Relaxed structures: P63/mmc Tb(0001) on Ia-3 Pr2O3(110)

15 cells of Tb(0001) on 2 of Pr2O3(110), with [4-510] along [1-1-1]; the film is strained by +2.8% and +0.7% in the plane and −1.2% along its normal. The learned potential PET-MAD placed the film on the substrate, for up to three pairs of terminations. DFT then relaxed up to 6 Å on each side of the interface, with the rest of the substrate held and the rest of the film rigid, and the same atoms of each slab alone.

The interface (O120Pr80Tb75), relaxed in r2SCAN+rVV10:
275
Lattice="9.7133 0 0 3.2378 18.3157 0 0 0 46.08" pbc="T T F"
O 0.867 4.52 6.942
O 7.343 13.678 6.942
Pr 4.694 0.283 6.987
O 4.085 2.521 7.004
Pr 11.169 9.441 6.987
O 10.561 11.679 7.004
O 7.062 6.357 7.133
O 3.825 15.515 7.133
Pr 1.647 2.365 7.22
Pr 4.906 6.927 7.204
O 2.628 7.421 7.205
Pr 8.122 11.523 7.22
Pr 11.381 16.085 7.204
O 9.104 16.579 7.205
Pr 8.338 4.418 7.388
Pr 5.1 13.576 7.388
O 2.555 0.045 7.548
O 9.039 2.063 7.468
O 9.031 9.203 7.548
O 5.801 11.221 7.468
Pr 1.789 5.714 8.736
Pr 8.265 14.872 8.736
O 4.281 5.608 8.936
O 5.583 8.238 8.918
O 10.756 14.766 8.936
O 12.058 17.396 8.918
O 5.569 0.909 8.999
Pr 7.955 7.761 9.039
O 2.331 10.067 8.999
Pr 4.718 16.919 9.039
Pr 4.701 3.24 9.133
Pr 11.176 12.398 9.133
O 7.061 3.578 9.234
O 9.16 5.709 9.222
O 3.823 12.736 9.234
O 5.923 14.867 9.222
O 2.217 3.319 9.261
O 8.693 12.477 9.261
Pr 7.961 1.298 9.355
Pr 4.723 10.456 9.355
O 8.937 9.086 10.837
O 5.7 18.244 10.837
O 2.2 6.82 10.899
Pr 4.681 6.99 10.926
O 8.676 15.978 10.899
Pr 11.157 16.148 10.926
O 9.192 2.432 11.069
Pr 8.12 4.591 11.137
O 5.954 11.59 11.069
Pr 4.882 13.749 11.137
Pr 4.858 0.016 11.15
O 7.032 6.737 11.189
Pr 11.334 9.174 11.15
O 3.794 15.895 11.189
O 7.283 0.047 11.438
Pr 1.812 2.179 11.353
O 4.276 2.362 11.352
O 4.045 9.204 11.438
Pr 8.287 11.337 11.353
O 10.751 11.52 11.352
Pr 8.288 7.876 12.914
Pr 5.051 17.034 12.914
O 7.006 3.417 12.986
O 4.284 5.888 13.002
O 3.769 12.575 12.986
O 10.759 15.046 13.002
O 9.183 5.571 13.084
O 5.945 14.729 13.084
Pr 8.289 1.419 13.152
O 2.192 3.646 13.22
Pr 1.813 5.998 13.152
Pr 5.051 10.577 13.152
O 8.667 12.804 13.22
Pr 8.289 15.156 13.152
O 0.886 0.876 13.318
O 10.599 8.291 13.302
O 7.361 10.034 13.318
O 7.361 17.449 13.302
Pr 4.663 3.571 13.39
Pr 11.138 12.729 13.39
O 4.124 9.149 14.819
O 10.599 18.306 14.819
Pr 7.9 4.716 14.897
O 7.251 7.107 14.917
Pr 4.663 13.874 14.897
O 4.013 16.265 14.917
O 4.013 1.982 15.037
O 10.489 11.14 15.037
Pr 1.619 2.289 15.135
Pr 4.857 6.868 15.135
Pr 8.094 11.447 15.135
Pr 11.332 16.026 15.135
O 8.938 2.597 15.233
O 5.7 11.755 15.233
O 2.462 6.63 15.352
Pr 1.813 9.021 15.372
O 8.938 15.787 15.352
Pr 8.289 18.178 15.372
O 5.59 4.588 15.45
O 12.065 13.746 15.45
Pr 8.288 1.008 16.88
Pr 5.051 10.165 16.88
O 1.046 0.933 17.05
O 2.352 3.703 16.952
O 8.828 5.446 16.968
O 7.521 10.091 17.05
O 8.828 12.861 16.952
O 5.59 14.604 16.968
Pr 4.663 3.16 17.117
Pr 7.9 7.739 17.117
Pr 11.138 12.318 17.117
Pr 4.663 16.896 17.117
O 10.244 8.165 17.185
O 7.006 17.323 17.185
O 5.945 1.162 17.283
O 5.43 7.848 17.267
O 2.707 10.32 17.283
O 11.905 17.006 17.267
Pr 1.425 5.861 17.355
Pr 7.9 15.019 17.355
O 5.7 4.51 18.785
O 2.462 13.668 18.785
O 8.667 2.242 18.883
Pr 1.425 2.427 18.863
O 5.43 11.4 18.883
Pr 7.9 11.585 18.863
O 2.707 7.003 19.002
O 9.183 16.161 19.002
Pr 4.857 0 19.1
Pr 8.094 4.579 19.1
Pr 1.619 9.158 19.1
Pr 4.857 13.737 19.1
O 3.769 2.155 19.198
O 10.244 11.312 19.198
Pr 5.051 6.731 19.338
O 7.521 6.916 19.318
Pr 11.526 15.889 19.338
O 4.284 16.074 19.318
O 10.489 4.648 19.416
O 7.251 13.806 19.416
Pr 5.047 3.293 20.869
O 10.239 7.995 20.933
O 7.52 10.439 20.923
Pr 11.514 12.449 20.853
O 7.032 17.19 20.948
O 5.936 1.013 21.032
O 1.072 1.363 20.97
O 2.692 10.135 21.03
Pr 8.289 1.421 21.079
Pr 1.805 6.004 21.079
Pr 5.032 10.547 21.062
Pr 8.293 15.169 21.085
O 11.928 17.404 21.118
O 5.432 8.185 21.184
O 4.112 12.852 21.198
O 7.362 3.736 21.259
O 4.106 5.439 21.251
Pr 7.898 8.144 21.323
O 10.598 14.625 21.253
Pr 4.688 17.352 21.289
O 0.865 4.625 22.841
O 10.463 11.658 22.835
O 7.369 13.753 22.777
Pr 4.726 0.152 22.905
Pr 11.13 9.284 22.884
O 4.082 2.591 22.986
O 7.276 6.57 23.049
O 4.051 15.812 22.967
Pr 1.655 2.304 23.138
Pr 4.831 6.828 23.09
O 2.465 7.153 23.138
Pr 8.086 11.438 23.08
Pr 11.317 16.064 23.059
O 5.697 11.211 23.228
Pr 5.04 13.63 23.221
O 8.914 16.336 23.151
O 8.989 2.095 23.251
Pr 8.265 4.432 23.336
O 2.388 0.041 23.365
O 8.791 9.14 23.392
Pr 1.748 5.633 24.805
Pr 8.212 14.787 24.818
Pr 7.931 1.148 25.04
Pr 7.933 7.761 25.033
O 5.492 8.079 25.037
O 2.237 10.088 25.006
Pr 11.19 12.45 24.971
O 3.853 12.735 25.003
O 10.656 14.756 24.952
Pr 4.75 16.969 24.983
O 12.098 17.226 25.045
O 5.535 0.91 25.142
O 7.016 3.531 25.125
O 4.142 5.559 25.092
Pr 4.602 10.351 25.075
Pr 4.639 3.195 25.202
O 8.648 12.433 25.18
O 5.796 14.842 25.212
O 2.201 3.29 25.319
O 9.056 5.606 25.517
Tb 4.628 6.97 26.733
Tb 11.328 15.923 26.692
Tb 4.778 13.694 26.786
Tb 7.845 4.429 26.948
Tb 11.255 9.482 26.995
Tb 5.242 0.024 27.083
Tb 8.115 11.678 27.103
Tb 1.533 2.596 27.231
Tb 10.46 6.427 27.903
Tb 8.583 0.758 28.27
Tb 5.434 17.609 28.332
Tb 7.704 8.368 28.381
Tb 4.735 10.499 28.398
Tb 11.259 12.644 28.431
Tb 8.237 15.14 28.377
Tb 4.428 1.771 30.149
Tb 3.515 15.219 30.081
Tb 5.364 5.557 30.201
Tb 2.547 7.986 30.336
Tb 6.436 12.781 30.334
Tb 9.408 10.372 30.446
Tb 10.31 17.433 30.448
Tb 1.749 4.256 30.495
Tb 8.022 3.058 30.561
Tb 0.943 0.689 30.824
Tb 8.743 6.598 30.792
Tb 5.91 9.066 30.913
Tb 3.057 11.521 30.917
Tb 9.824 13.964 30.914
Tb 6.97 16.478 30.904
Tb 3.216 0.135 33.401
Tb 6.669 1.356 33.401
Tb 10.123 2.577 33.401
Tb 3.863 3.798 33.401
Tb 7.317 5.019 33.401
Tb 10.771 6.24 33.401
Tb 4.511 7.462 33.401
Tb 7.964 8.683 33.401
Tb 11.418 9.904 33.401
Tb 5.158 11.125 33.401
Tb 8.612 12.346 33.401
Tb 12.066 13.567 33.401
Tb 5.806 14.788 33.401
Tb 9.26 16.009 33.401
Tb 12.713 17.23 33.401
Tb 1.121 0.567 36.226
Tb 4.574 1.788 36.226
Tb 8.028 3.009 36.226
Tb 1.768 4.23 36.226
Tb 5.222 5.451 36.226
Tb 8.675 6.672 36.226
Tb 2.416 7.893 36.226
Tb 5.869 9.114 36.226
Tb 9.323 10.335 36.226
Tb 3.063 11.556 36.226
Tb 6.517 12.777 36.226
Tb 9.971 13.998 36.226
Tb 3.711 15.219 36.226
Tb 7.164 16.441 36.226
Tb 10.618 17.662 36.226
Tb 3.214 0.145 38.927
Tb 6.668 1.366 38.927
Tb 10.122 2.587 38.927
Tb 3.862 3.808 38.927
Tb 7.316 5.029 38.927
Tb 10.769 6.25 38.927
Tb 4.509 7.471 38.927
Tb 7.963 8.692 38.927
Tb 11.417 9.913 38.927
Tb 5.157 11.134 38.927
Tb 8.611 12.355 38.927
Tb 12.064 13.576 38.927
Tb 5.805 14.797 38.927
Tb 9.258 16.018 38.927
Tb 12.712 17.239 38.927

The strained slab of P63/mmc Tb(0001) alone (Tb75), relaxed in r2SCAN+rVV10:
75
Lattice="9.7133 0 0 3.2378 18.3157 0 0 0 25.6" pbc="T T F"
Tb 3.083 0.103 7.274
Tb 6.533 1.326 7.273
Tb 9.987 2.547 7.278
Tb 3.73 3.767 7.275
Tb 7.183 4.988 7.275
Tb 10.636 6.209 7.275
Tb 4.379 7.429 7.272
Tb 7.833 8.651 7.274
Tb 11.288 9.877 7.269
Tb 5.021 11.092 7.276
Tb 8.48 12.315 7.272
Tb 11.931 13.533 7.273
Tb 5.671 14.761 7.272
Tb 9.123 15.977 7.276
Tb 12.58 17.2 7.274
Tb 0.988 0.538 9.981
Tb 4.441 1.76 9.981
Tb 7.892 2.981 9.982
Tb 1.635 4.204 9.981
Tb 5.088 5.425 9.98
Tb 8.543 6.645 9.98
Tb 2.284 7.868 9.978
Tb 5.737 9.086 9.979
Tb 9.191 10.308 9.978
Tb 2.93 11.53 9.981
Tb 6.386 12.751 9.978
Tb 9.838 13.97 9.98
Tb 3.578 15.192 9.979
Tb 7.03 16.413 9.981
Tb 10.485 17.636 9.979
Tb 3.082 0.12 12.805
Tb 6.535 1.341 12.805
Tb 9.989 2.562 12.805
Tb 3.729 3.783 12.805
Tb 7.183 5.004 12.805
Tb 10.637 6.225 12.805
Tb 4.377 7.446 12.805
Tb 7.831 8.667 12.805
Tb 11.284 9.888 12.805
Tb 5.024 11.11 12.805
Tb 8.478 12.331 12.805
Tb 11.932 13.552 12.805
Tb 5.672 14.773 12.805
Tb 9.126 15.994 12.805
Tb 12.579 17.215 12.805
Tb 0.987 0.552 15.63
Tb 4.44 1.773 15.63
Tb 7.894 2.994 15.63
Tb 1.634 4.215 15.63
Tb 5.088 5.436 15.63
Tb 8.542 6.657 15.63
Tb 2.282 7.878 15.63
Tb 5.736 9.099 15.63
Tb 9.189 10.32 15.63
Tb 2.93 11.541 15.63
Tb 6.383 12.762 15.63
Tb 9.837 13.983 15.63
Tb 3.577 15.204 15.63
Tb 7.031 16.425 15.63
Tb 10.484 17.646 15.63
Tb 3.08 0.13 18.331
Tb 6.534 1.351 18.331
Tb 9.988 2.572 18.331
Tb 3.728 3.793 18.331
Tb 7.182 5.014 18.331
Tb 10.635 6.235 18.331
Tb 4.376 7.456 18.331
Tb 7.829 8.677 18.331
Tb 11.283 9.898 18.331
Tb 5.023 11.119 18.331
Tb 8.477 12.34 18.331
Tb 11.93 13.561 18.331
Tb 5.671 14.782 18.331
Tb 9.124 16.003 18.331
Tb 12.578 17.224 18.331

The interface (O120Pr80Tb75), relaxed in r2SCAN+rVV10:
275
Lattice="9.7133 0 0 3.2378 18.3157 0 0 0 44.8" pbc="T T F"
Pr 1.831 5.555 6.618
Pr 8.306 14.713 6.618
O 5.508 0.887 6.694
O 5.801 8.458 6.718
O 2.271 10.045 6.694
O 12.276 17.616 6.718
O 4.161 5.484 6.793
Pr 7.916 7.779 6.843
O 10.636 14.642 6.793
Pr 4.678 16.937 6.843
Pr 4.645 3.156 6.852
O 9.263 5.91 6.914
Pr 11.121 12.313 6.852
O 6.025 15.068 6.914
Pr 7.79 1.261 7.037
O 2.131 3.393 7.019
Pr 4.552 10.419 7.037
O 8.607 12.551 7.019
O 6.869 3.48 7.125
O 3.631 12.637 7.125
Pr 4.704 6.978 8.445
O 8.895 9.1 8.39
Pr 11.179 16.136 8.445
O 5.658 18.258 8.39
O 2.193 6.778 8.537
O 8.669 15.935 8.537
O 9.135 2.375 8.685
Pr 8.145 4.563 8.681
Pr 11.309 9.155 8.748
O 5.898 11.533 8.685
Pr 4.908 13.721 8.681
Pr 8.071 18.313 8.748
O 7.087 6.776 8.768
O 3.849 15.933 8.768
O 7.221 0.102 9.022
Pr 1.749 2.193 9.002
O 4.24 2.357 8.997
O 3.983 9.26 9.022
Pr 8.224 11.351 9.002
O 10.715 11.514 8.997
O 7.031 3.436 10.615
O 4.31 5.918 10.607
Pr 8.264 7.882 10.578
O 3.793 12.594 10.615
O 10.786 15.076 10.607
Pr 5.027 17.04 10.578
O 9.169 5.603 10.718
O 5.931 14.76 10.718
Pr 8.248 1.405 10.775
Pr 1.805 5.985 10.788
Pr 5.01 10.563 10.775
Pr 8.281 15.143 10.788
O 0.867 0.888 10.935
O 2.204 3.648 10.867
O 10.579 8.288 10.925
O 7.343 10.046 10.935
O 8.68 12.806 10.867
O 7.341 17.446 10.925
Pr 4.689 3.571 10.996
Pr 11.165 12.729 10.996
O 4.124 9.149 12.479
O 10.599 18.306 12.479
Pr 7.9 4.716 12.556
O 7.251 7.107 12.576
Pr 4.663 13.874 12.556
O 4.013 16.265 12.576
O 4.013 1.982 12.696
O 10.489 11.14 12.696
Pr 1.619 2.289 12.794
Pr 4.857 6.868 12.794
Pr 8.094 11.447 12.794
Pr 11.332 16.026 12.794
O 8.938 2.597 12.892
O 5.7 11.755 12.892
O 2.462 6.63 13.011
Pr 1.813 9.021 13.032
O 8.938 15.787 13.011
Pr 8.289 18.178 13.032
O 5.59 4.588 13.109
O 12.065 13.746 13.109
Pr 8.288 1.008 14.539
Pr 5.051 10.165 14.539
O 2.352 3.703 14.611
O 8.828 5.446 14.627
O 8.828 12.861 14.611
O 5.59 14.604 14.627
O 1.046 0.933 14.709
O 7.521 10.091 14.709
Pr 4.663 3.16 14.777
Pr 7.9 7.739 14.777
O 10.244 8.165 14.844
Pr 11.138 12.318 14.777
Pr 4.663 16.896 14.777
O 7.006 17.323 14.844
O 5.945 1.162 14.942
O 5.43 7.848 14.926
O 2.707 10.32 14.942
O 11.905 17.006 14.926
Pr 1.425 5.861 15.014
Pr 7.9 15.019 15.014
O 5.7 4.51 16.444
O 2.462 13.668 16.444
O 8.667 2.242 16.542
Pr 1.425 2.427 16.522
O 5.43 11.4 16.542
Pr 7.9 11.585 16.522
O 2.707 7.003 16.661
O 9.183 16.161 16.661
Pr 4.857 0 16.759
Pr 8.094 4.579 16.759
Pr 1.619 9.158 16.759
Pr 4.857 13.737 16.759
O 3.769 2.155 16.857
O 10.244 11.312 16.857
Pr 5.051 6.731 16.997
O 7.521 6.916 16.977
Pr 11.526 15.889 16.997
O 4.284 16.074 16.977
O 10.489 4.648 17.075
O 7.251 13.806 17.075
Pr 5.051 3.297 18.504
Pr 11.526 12.455 18.504
O 1.046 1.309 18.592
O 10.244 7.996 18.576
O 7.521 10.467 18.592
O 7.006 17.153 18.576
O 5.945 0.992 18.674
Pr 8.289 1.419 18.742
Pr 1.813 5.998 18.742
O 2.707 10.15 18.674
Pr 5.051 10.577 18.742
Pr 8.289 15.156 18.742
O 5.43 8.225 18.81
O 11.905 17.383 18.81
O 7.361 3.712 18.892
O 4.124 5.455 18.908
O 4.124 12.87 18.892
O 10.599 14.613 18.908
Pr 7.9 8.15 18.98
Pr 4.663 17.308 18.98
O 7.362 13.726 20.449
Pr 4.684 0.148 20.473
O 4.007 2.528 20.52
O 0.859 4.603 20.453
Pr 11.173 9.303 20.564
O 10.607 11.689 20.619
O 4.012 15.736 20.646
Pr 1.598 2.294 20.725
O 7.248 6.629 20.684
Pr 4.84 6.876 20.687
Pr 11.323 16.017 20.711
O 2.45 7.173 20.829
Pr 8.133 11.433 20.751
Pr 8.264 4.484 20.911
O 8.94 16.338 20.856
O 8.924 2.039 20.969
O 8.826 9.155 20.965
O 5.711 11.187 20.988
Pr 5.061 13.585 20.958
O 2.371 0.007 21.069
O 5.676 0.901 22.514
O 4.191 5.48 22.507
Pr 1.737 5.631 22.482
Pr 8.315 14.704 22.507
O 5.514 8.181 22.56
O 10.813 14.606 22.572
O 12.04 17.379 22.614
Pr 4.655 3.194 22.747
O 7.027 3.57 22.68
Pr 7.9 7.98 22.697
O 2.543 9.998 22.69
Pr 4.641 16.981 22.692
O 2.149 3.335 22.832
O 8.821 12.459 22.84
O 9.079 5.923 22.89
Pr 11.28 12.271 22.869
O 3.966 12.686 22.866
O 5.928 15.003 22.856
Pr 7.939 1.283 23.065
Pr 4.849 10.393 23.102
Pr 4.673 6.84 24.329
Pr 11.192 16.013 24.4
Pr 8.005 18.195 24.4
Pr 7.877 4.74 24.477
Pr 11.151 8.853 24.537
O 8.727 15.915 24.547
Pr 8.229 11.197 24.621
Pr 4.978 13.849 24.65
O 5.602 18.17 24.554
Pr 1.603 2.164 24.669
O 4.103 2.114 24.767
O 2.344 6.603 24.763
O 8.955 2.604 24.869
O 10.409 18.23 24.99
O 3.832 15.897 25.181
O 10.831 11.193 25.305
O 4.135 9.097 25.359
O 5.631 11.463 25.415
O 6.915 6.857 25.471
O 8.862 8.898 25.547
Tb 6.394 9.045 26.293
Tb 3.398 11.153 26.405
Tb 2.252 5.148 26.515
Tb 4.913 17.392 26.454
Tb 8.007 15.483 26.554
Tb 10.288 13.027 26.685
Tb 4.784 2.52 26.758
Tb 8.944 6.925 26.854
Tb 8.712 3.05 27.051
Tb 10.606 18.138 27.113
Tb 5.839 5.617 27.262
Tb 3.176 8.071 27.272
Tb 6.666 12.403 27.285
Tb 3.144 14.915 27.333
Tb 9.857 9.967 27.392
Tb 7.285 18.242 29.222
Tb 1.234 2.388 29.42
Tb 9.885 15.65 29.507
Tb 6.115 14.824 29.57
Tb 1.431 6.226 29.684
Tb 5.455 10.787 29.734
Tb 2.723 13.067 29.731
Tb 4.275 3.89 29.816
Tb 7.877 4.969 29.816
Tb 5.082 7.402 29.849
Tb 8.273 8.553 29.812
Tb 8.996 12.272 29.826
Tb 3.45 17.295 29.752
Tb 7.144 1.538 29.856
Tb 2.17 9.82 29.907
Tb 1.579 0.495 32.494
Tb 5.033 1.716 32.494
Tb 8.486 2.937 32.494
Tb 2.227 4.158 32.494
Tb 5.68 5.379 32.494
Tb 9.134 6.6 32.494
Tb 2.874 7.821 32.494
Tb 6.328 9.042 32.494
Tb 9.781 10.263 32.494
Tb 3.522 11.484 32.494
Tb 6.975 12.705 32.494
Tb 10.429 13.926 32.494
Tb 4.169 15.147 32.494
Tb 7.623 16.368 32.494
Tb 11.076 17.589 32.494
Tb 3.674 0.063 35.319
Tb 7.128 1.284 35.319
Tb 0.868 2.505 35.319
Tb 4.322 3.726 35.319
Tb 7.775 4.947 35.319
Tb 1.516 6.168 35.319
Tb 4.969 7.389 35.319
Tb 8.423 8.61 35.319
Tb 2.163 9.831 35.319
Tb 5.617 11.052 35.319
Tb 9.07 12.273 35.319
Tb 2.811 13.494 35.319
Tb 6.264 14.716 35.319
Tb 9.718 15.936 35.319
Tb 3.458 17.157 35.319
Tb 1.58 0.485 38.02
Tb 5.034 1.706 38.02
Tb 8.488 2.927 38.02
Tb 2.228 4.148 38.02
Tb 5.682 5.369 38.02
Tb 9.135 6.59 38.02
Tb 2.876 7.811 38.02
Tb 6.329 9.032 38.02
Tb 9.783 10.253 38.02
Tb 3.523 11.474 38.02
Tb 6.977 12.695 38.02
Tb 10.43 13.916 38.02
Tb 4.171 15.137 38.02
Tb 7.624 16.358 38.02
Tb 11.078 17.579 38.02
